Relaxed structures: I4/mmm TiAl3(001) on F-43m GaSb(100)

5 cells of TiAl3(001) on 4 of GaSb(100), with [2-10] along [01-1]; the film is strained by +1.3% and +1.3% in the plane and −0.5% along its normal. The learned potential PET-MAD placed the film on the substrate, for up to three pairs of terminations. DFT then relaxed up to 6 Å on each side of the interface, with the rest of the substrate held and the rest of the film rigid, and the same atoms of each slab alone.

The interface (45 Al, 32 Ga, 32 Sb and 15 Ti atoms), relaxed in r2SCAN+rVV10:
124
Lattice="0 8.6404 0 -8.6404 0 0 0 0 48" pbc="T T F"
Ga -8.632 -0.001 6.654
Ga -4.312 4.32 6.654
Sb -6.141 0 6.77
Sb -2.484 0.003 6.774
Sb -6.805 4.323 6.774
Sb -1.821 4.32 6.77
Ga -6.482 2.159 8.377
Ga -2.161 2.16 8.38
Ga -6.481 6.48 8.38
Ga -2.162 6.48 8.377
Sb -4.321 2.171 9.95
Sb 0 2.151 9.951
Sb -4.32 6.472 9.951
Sb -0.001 6.491 9.95
Ga -4.32 0 11.47
Ga 0 0 11.47
Ga -4.32 4.32 11.47
Ga 0 4.32 11.47
Sb -6.48 0 12.997
Sb -2.16 0 12.997
Sb -6.48 4.32 12.997
Sb -2.16 4.32 12.997
Ga -6.48 2.16 14.525
Ga -2.16 2.16 14.525
Ga -6.48 6.48 14.525
Ga -2.16 6.48 14.525
Sb -4.32 2.16 16.052
Sb 0 2.16 16.052
Sb -4.32 6.48 16.052
Sb 0 6.48 16.052
Ga -4.32 0 17.579
Ga 0 0 17.579
Ga -4.32 4.32 17.579
Ga 0 4.32 17.579
Sb -6.48 0 19.107
Sb -2.16 0 19.107
Sb -6.48 4.32 19.107
Sb -2.16 4.32 19.107
Ga -6.48 2.16 20.634
Ga -2.16 2.16 20.634
Ga -6.48 6.48 20.634
Ga -2.16 6.48 20.634
Sb -4.32 2.16 22.162
Sb 0 2.16 22.162
Sb -4.32 6.48 22.162
Sb 0 6.48 22.162
Ga -4.32 0 23.689
Ga 0 0 23.689
Ga -4.32 4.32 23.689
Ga 0 4.32 23.689
Sb -2.199 0.065 25.227
Sb -6.491 4.165 25.221
Sb -2.15 4.474 25.221
Sb -6.441 8.573 25.228
Ga -1.968 2.288 26.668
Ga -6.671 6.349 26.669
Ga -6.209 2.029 26.868
Ga -2.431 6.61 26.868
Sb -8.486 1.753 28.264
Sb -0.155 6.882 28.263
Sb -3.942 2.572 28.423
Sb -4.697 6.064 28.426
Ga -8.635 4.318 29.055
Ga -4.311 8.637 29.088
Ti -4.312 4.317 30.688
Ti -2.619 0.922 30.844
Ti -6.002 7.713 30.846
Ti -7.83 2.592 30.879
Ti -0.792 6.042 30.881
Al -5.279 1.698 30.972
Al -1.74 3.508 30.968
Al -6.883 5.127 30.964
Al -3.342 6.936 30.971
Al -8.63 8.637 30.952
Al -6.912 0.862 32.993
Al -0.884 1.733 32.985
Al -3.465 2.596 32.967
Al -6.046 3.451 33.005
Al -8.631 4.317 33.008
Al -2.576 5.183 33.006
Al -5.157 6.038 32.966
Al -7.737 6.902 32.985
Al -1.709 7.772 32.993
Al -4.311 8.637 32.995
Al -2.586 0.859 35.092
Ti -5.177 1.73 35.097
Al -7.773 2.592 35.098
Ti -1.728 3.453 35.099
Al -4.311 4.317 35.086
Ti -6.893 5.181 35.099
Al -0.848 6.042 35.098
Ti -3.444 6.904 35.097
Al -6.036 7.775 35.092
Ti -8.631 8.637 35.091
Al -6.902 0.861 37.204
Al -0.856 1.726 37.205
Al -3.445 2.589 37.204
Al -6.041 3.454 37.205
Al -8.63 4.317 37.204
Al -2.584 5.182 37.205
Al -5.173 6.045 37.204
Al -7.769 6.91 37.205
Al -1.717 7.773 37.204
Al -4.312 8.639 37.205
Ti -2.582 0.86 39.343
Al -5.176 1.725 39.275
Ti -7.766 2.588 39.343
Al -1.719 3.453 39.275
Ti -4.31 4.316 39.343
Al -6.904 5.181 39.275
Ti -0.854 6.044 39.343
Al -3.447 6.909 39.275
Ti -6.038 7.772 39.343
Al -8.632 8.637 39.275
Al -6.904 0.864 41.359
Al -0.856 1.727 41.358
Al -3.448 2.592 41.359
Al -6.041 3.455 41.358
Al -8.632 4.32 41.359
Al -2.584 5.183 41.358
Al -5.176 6.048 41.359
Al -7.769 6.911 41.358
Al -1.719 7.776 41.359
Al -4.313 8.639 41.358

The strained slab of I4/mmm TiAl3(001) alone (45 Al and 15 Ti atoms), relaxed in r2SCAN+rVV10:
60
Lattice="0 8.6404 0 -8.6404 0 0 0 0 24" pbc="T T F"
Al -5.175 1.724 6.718
Al -1.718 3.452 6.718
Al -6.902 5.18 6.718
Al -3.447 6.908 6.718
Al -8.631 8.636 6.718
Ti -2.583 0.859 6.805
Ti -7.767 2.587 6.804
Ti -4.311 4.316 6.805
Ti -0.854 6.044 6.805
Ti -6.039 7.772 6.804
Al -6.903 0.859 8.884
Al -0.854 1.723 8.884
Al -3.447 2.587 8.884
Al -6.039 3.451 8.884
Al -8.631 4.315 8.884
Al -2.583 5.18 8.884
Al -5.175 6.044 8.884
Al -7.767 6.907 8.884
Al -1.719 7.772 8.884
Al -4.31 8.635 8.884
Al -2.582 0.859 10.987
Ti -5.174 1.723 11.039
Al -7.767 2.587 10.987
Ti -1.718 3.451 11.039
Al -4.311 4.315 10.987
Ti -6.902 5.179 11.039
Al -0.854 6.043 10.987
Ti -3.446 6.907 11.039
Al -6.038 7.771 10.987
Ti -8.631 8.635 11.039
Al -6.901 0.858 13.129
Al -0.856 1.724 13.13
Al -3.445 2.586 13.129
Al -6.04 3.452 13.13
Al -8.629 4.314 13.129
Al -2.584 5.18 13.13
Al -5.173 6.043 13.129
Al -7.768 6.908 13.13
Al -1.717 7.771 13.129
Al -4.312 8.636 13.13
Al -5.175 1.723 15.201
Al -1.719 3.451 15.201
Al -6.903 5.179 15.201
Al -3.447 6.907 15.201
Al -8.631 8.635 15.201
Ti -2.582 0.857 15.269
Ti -7.766 2.585 15.269
Ti -4.31 4.314 15.269
Ti -0.854 6.042 15.269
Ti -6.038 7.77 15.269
Al -6.903 0.861 17.284
Al -0.856 1.725 17.283
Al -3.447 2.59 17.284
Al -6.04 3.453 17.283
Al -8.631 4.318 17.284
Al -2.584 5.181 17.283
Al -5.175 6.046 17.284
Al -7.768 6.909 17.283
Al -1.719 7.774 17.284
Al -4.312 8.637 17.283

The interface (45 Al, 32 Ga, 32 Sb and 15 Ti atoms), relaxed in r2SCAN+rVV10:
124
Lattice="0 8.6404 0 -8.6404 0 0 0 0 50.4" pbc="T T F"
Sb -2.249 0.001 7.159
Sb -6.569 4.321 7.159
Ga -2.153 1.584 9.147
Ga -6.476 2.728 9.144
Ga -6.473 5.904 9.147
Ga -2.156 7.048 9.144
Sb -8.637 2.159 10.568
Sb -4.316 2.17 10.564
Sb -8.636 6.491 10.564
Sb -4.317 6.479 10.568
Ga -8.618 0.004 12.119
Ga -4.343 0.006 12.108
Ga -4.298 4.324 12.119
Ga -0.023 4.326 12.108
Sb -6.48 0 13.648
Sb -2.16 0 13.648
Sb -6.48 4.32 13.648
Sb -2.16 4.32 13.648
Ga -6.48 2.16 15.175
Ga -2.16 2.16 15.175
Ga -6.48 6.48 15.175
Ga -2.16 6.48 15.175
Sb -4.32 2.16 16.703
Sb 0 2.16 16.703
Sb -4.32 6.48 16.703
Sb 0 6.48 16.703
Ga -4.32 0 18.23
Ga 0 0 18.23
Ga -4.32 4.32 18.23
Ga 0 4.32 18.23
Sb -6.48 0 19.758
Sb -2.16 0 19.758
Sb -6.48 4.32 19.758
Sb -2.16 4.32 19.758
Ga -6.48 2.16 21.285
Ga -2.16 2.16 21.285
Ga -6.48 6.48 21.285
Ga -2.16 6.48 21.285
Sb -4.32 2.16 22.812
Sb 0 2.16 22.812
Sb -4.32 6.48 22.812
Sb 0 6.48 22.812
Ga -4.32 0 24.34
Ga 0 0 24.34
Ga -4.32 4.32 24.34
Ga 0 4.32 24.34
Sb -6.48 0 25.867
Sb -2.16 0 25.867
Sb -6.48 4.32 25.867
Sb -2.16 4.32 25.867
Ga -6.48 2.116 27.406
Ga -2.285 2.197 27.399
Ga -2.03 6.443 27.399
Ga -6.475 6.524 27.407
Sb -0.076 2.253 28.845
Sb -4.239 6.386 28.846
Sb -4.391 1.995 29.048
Sb -8.564 6.643 29.049
Ga -7.9 4.309 30.458
Ga -5.051 4.327 30.457
Ga -0.766 0.331 30.61
Ga -3.544 8.307 30.612
Sb -6.475 0.002 30.779
Sb -2.155 4.321 30.794
Ti -7.382 1.712 32.748
Ti -5.565 6.934 32.748
Ti -2.154 0.002 32.826
Ti -3.885 3.449 32.79
Al -6.473 4.323 32.775
Ti -0.421 5.196 32.788
Al -4.75 0.887 32.919
Al -1.317 2.582 32.882
Al -2.99 6.063 32.882
Al -8.197 7.758 32.919
Al -6.473 0.002 34.928
Al -0.426 0.861 34.935
Al -5.615 2.612 34.912
Al -8.194 3.45 34.907
Al -2.153 4.323 34.935
Al -4.752 5.195 34.907
Al -7.331 6.034 34.912
Al -3.88 7.784 34.935
Al -3.015 1.747 34.952
Al -1.291 6.899 34.951
Al -2.153 0.002 37.037
Ti -4.748 0.866 37.041
Al -7.334 1.736 37.024
Ti -1.285 2.592 37.042
Al -3.88 3.46 37.023
Ti -6.473 4.323 37.029
Al -0.426 5.186 37.023
Ti -3.021 6.053 37.042
Al -5.612 6.909 37.024
Ti -8.198 7.779 37.04
Al -6.472 0.002 39.144
Al -0.426 0.868 39.145
Al -3.015 1.73 39.144
Al -5.611 2.596 39.145
Al -8.2 3.458 39.144
Al -2.155 4.324 39.145
Al -4.744 5.186 39.144
Al -7.339 6.052 39.145
Al -1.287 6.915 39.144
Al -3.883 7.78 39.145
Al -4.746 0.867 41.216
Al -1.29 2.595 41.216
Al -6.474 4.323 41.216
Al -3.018 6.051 41.216
Al -8.202 7.779 41.216
Ti -2.152 0.001 41.284
Ti -7.337 1.729 41.284
Ti -3.88 3.457 41.284
Ti -0.424 5.186 41.284
Ti -5.609 6.914 41.284
Al -6.474 0.005 43.299
Al -0.427 0.868 43.298
Al -3.018 1.733 43.299
Al -5.611 2.596 43.298
Al -8.202 3.462 43.299
Al -2.155 4.324 43.298
Al -4.746 5.19 43.299
Al -7.339 6.053 43.298
Al -1.29 6.918 43.299
Al -3.883 7.781 43.298

The interface (45 Al, 32 Ga, 32 Sb and 15 Ti atoms), relaxed in r2SCAN+rVV10:
124
Lattice="0 8.6404 0 -8.6404 0 0 0 0 50.4" pbc="T T F"
Sb -2.249 0.001 7.077
Sb -6.569 4.321 7.077
Ga -2.153 1.584 9.065
Ga -6.476 2.728 9.062
Ga -6.473 5.904 9.065
Ga -2.156 7.048 9.062
Sb -8.637 2.159 10.486
Sb -4.316 2.17 10.482
Sb -8.636 6.491 10.482
Sb -4.317 6.479 10.486
Ga -8.618 0.004 12.038
Ga -4.343 0.006 12.027
Ga -4.298 4.324 12.038
Ga -0.023 4.326 12.027
Sb -6.48 0 13.566
Sb -2.16 0 13.566
Sb -6.48 4.32 13.566
Sb -2.16 4.32 13.566
Ga -6.48 2.16 15.094
Ga -2.16 2.16 15.094
Ga -6.48 6.48 15.094
Ga -2.16 6.48 15.094
Sb -4.32 2.16 16.621
Sb 0 2.16 16.621
Sb -4.32 6.48 16.621
Sb 0 6.48 16.621
Ga -4.32 0 18.149
Ga 0 0 18.149
Ga -4.32 4.32 18.149
Ga 0 4.32 18.149
Sb -6.48 0 19.676
Sb -2.16 0 19.676
Sb -6.48 4.32 19.676
Sb -2.16 4.32 19.676
Ga -6.48 2.16 21.204
Ga -2.16 2.16 21.204
Ga -6.48 6.48 21.204
Ga -2.16 6.48 21.204
Sb -4.32 2.16 22.731
Sb 0 2.16 22.731
Sb -4.32 6.48 22.731
Sb 0 6.48 22.731
Ga -4.32 0 24.259
Ga 0 0 24.259
Ga -4.32 4.32 24.259
Ga 0 4.32 24.259
Sb -6.48 0 25.786
Sb -2.16 0 25.786
Sb -6.48 4.32 25.786
Sb -2.16 4.32 25.786
Ga -6.52 2.11 27.311
Ga -2.145 2.197 27.33
Ga -2.171 6.442 27.328
Ga -6.431 6.532 27.31
Sb -4.348 2.009 28.822
Sb -8.606 6.621 28.812
Sb -8.639 2.293 28.926
Sb -4.314 6.342 28.928
Ga -0.772 0.143 30.434
Ga -5.12 4.067 30.369
Ga -7.822 4.57 30.366
Ga -3.528 8.47 30.455
Sb -6.471 0.034 30.757
Sb -2.147 4.331 30.846
Al -2.142 0.015 32.791
Al -4.724 0.897 32.821
Al -7.329 1.735 32.847
Al -1.31 2.577 32.825
Al -3.938 3.492 32.809
Al -6.465 4.338 32.765
Al -0.352 5.179 32.807
Al -2.978 6.097 32.82
Al -5.601 6.941 32.843
Al -8.206 7.773 32.815
Ti -6.465 0.015 34.824
Ti -3.01 1.738 34.774
Ti -8.187 3.449 34.78
Ti -4.741 5.225 34.779
Ti -1.277 6.934 34.773
Al -0.418 0.87 34.898
Al -5.598 2.624 34.89
Al -2.144 4.336 34.865
Al -7.331 6.048 34.891
Al -3.87 7.801 34.898
Al -4.732 0.883 36.937
Al -7.325 1.743 36.937
Al -1.283 2.608 36.944
Al -3.863 3.48 36.938
Al -6.464 4.336 36.943
Al -0.425 5.193 36.938
Al -3.005 6.064 36.944
Al -5.603 6.929 36.937
Al -8.195 7.79 36.937
Al -2.144 0.016 36.952
Ti -0.415 0.88 39.028
Ti -5.599 2.608 39.028
Ti -2.143 4.336 39.028
Ti -7.327 6.064 39.028
Ti -3.871 7.792 39.028
Al -6.466 0.016 39.092
Al -3.01 1.744 39.092
Al -8.194 3.473 39.092
Al -4.738 5.201 39.092
Al -1.282 6.929 39.092
Al -2.146 0.018 41.224
Al -4.738 0.881 41.224
Al -7.33 1.746 41.224
Al -1.282 2.609 41.224
Al -3.874 3.474 41.224
Al -6.466 4.337 41.224
Al -0.418 5.202 41.224
Al -3.01 6.065 41.224
Al -5.602 6.931 41.224
Al -8.195 7.793 41.224
Ti -6.468 0.015 43.256
Ti -3.011 1.743 43.256
Ti -8.196 3.471 43.256
Ti -4.739 5.199 43.256
Ti -1.283 6.927 43.256
Al -0.418 0.881 43.366
Al -5.603 2.609 43.366
Al -2.147 4.337 43.366
Al -7.331 6.065 43.366
Al -3.875 7.793 43.366

The strained slab of I4/mmm TiAl3(001) alone (45 Al and 15 Ti atoms), relaxed in r2SCAN+rVV10:
60
Lattice="0 8.6404 0 -8.6404 0 0 0 0 24" pbc="T T F"
Al -2.142 0.019 6.733
Al -4.734 0.883 6.733
Al -7.326 1.747 6.733
Al -1.278 2.611 6.733
Al -3.87 3.475 6.732
Al -6.462 4.339 6.732
Al -0.413 5.203 6.732
Al -3.006 6.067 6.733
Al -5.598 6.932 6.733
Al -8.19 7.796 6.733
Ti -6.462 0.019 8.707
Ti -3.006 1.747 8.707
Ti -8.191 3.475 8.707
Ti -4.734 5.203 8.707
Ti -1.278 6.931 8.707
Al -0.414 0.883 8.821
Al -5.598 2.611 8.821
Al -2.142 4.339 8.821
Al -7.326 6.067 8.821
Al -3.87 7.795 8.821
Al -2.143 0.018 10.861
Al -4.735 0.882 10.861
Al -7.328 1.746 10.861
Al -1.279 2.61 10.861
Al -3.872 3.474 10.861
Al -6.463 4.338 10.861
Al -0.415 5.202 10.861
Al -3.007 6.066 10.861
Al -5.6 6.93 10.861
Al -8.191 7.795 10.861
Ti -0.415 0.881 12.948
Ti -5.6 2.609 12.948
Ti -2.143 4.337 12.948
Ti -7.328 6.065 12.948
Ti -3.872 7.793 12.948
Al -6.466 0.017 13.012
Al -3.01 1.746 13.012
Al -8.194 3.474 13.012
Al -4.738 5.202 13.012
Al -1.282 6.93 13.012
Al -2.146 0.019 15.144
Al -4.739 0.882 15.144
Al -7.33 1.747 15.144
Al -1.282 2.61 15.144
Al -3.874 3.475 15.144
Al -6.467 4.338 15.144
Al -0.418 5.204 15.144
Al -3.011 6.066 15.144
Al -5.602 6.932 15.144
Al -8.195 7.794 15.144
Ti -6.468 0.016 17.177
Ti -3.012 1.744 17.177
Ti -8.196 3.472 17.177
Ti -4.74 5.2 17.177
Ti -1.284 6.928 17.177
Al -0.419 0.882 17.286
Al -5.603 2.61 17.286
Al -2.147 4.338 17.286
Al -7.331 6.066 17.286
Al -3.875 7.794 17.286
